Relaxed surfaces of BaMgBrH3 (Pnma)

Miller indices refer to the conventional cell with roughly a = 10.8 Å, b = 5.5 Å, c = 7.3 Å. A slab's termination, or an adsorbate's site, needn't be the most stable one. Unless it was free, the lattice is the bulk crystal's, which may come from another functional.

A (001) slab (8 Ba, 8 Br, 24 H and 8 Mg atoms), relaxed in r2SCAN with the first 22 atoms held:
48
Lattice="5.5284 0 0 0 10.982 0 0 0 29.6789" pbc="T T F"
H 2.816 1.078 12.4
H 5.476 1.078 12.4
Ba 1.382 7.74 12.419
Br 1.382 4.454 12.479
Mg 4.146 10.591 12.526
Mg 1.382 0.391 13.59
Br 4.146 6.528 13.638
Ba 4.146 3.242 13.697
H 0.052 9.904 13.717
H 2.712 9.904 13.717
H 1.382 1.879 14.654
H 1.382 7.37 15.024
Br 4.146 1.037 16.041
H 0.052 4.413 15.962
H 2.712 4.413 15.962
Ba 4.146 8.733 15.981
Mg 1.382 5.882 16.088
Mg 4.146 5.1 17.153
Br 1.382 9.945 17.2
Ba 1.382 2.249 17.26
H 2.816 6.569 17.279
H 5.476 6.569 17.279
H 1.382 7.304 7.904
Br 4.146 1.016 8.613
H 0.097 4.498 9.008
H 2.668 4.498 9.008
Ba 4.146 8.691 8.968
Mg 1.382 5.917 9.102
Ba 1.382 2.274 10.046
Mg 4.146 5.054 10.094
Br 1.382 9.951 10.077
H 2.848 6.662 10.251
H 5.445 6.662 10.251
H 4.146 3.538 11.12
H 4.146 9.115 11.449
H 4.146 3.624 18.23
H 4.146 9.029 18.559
H 2.848 1.171 19.428
H 5.445 1.171 19.428
Br 1.382 4.46 19.601
Ba 1.382 7.765 19.633
Mg 4.146 10.545 19.584
Mg 1.382 0.426 20.577
Ba 4.146 3.2 20.711
H 0.097 9.989 20.671
H 2.668 9.989 20.671
Br 4.146 6.507 21.066
H 1.382 1.813 21.774
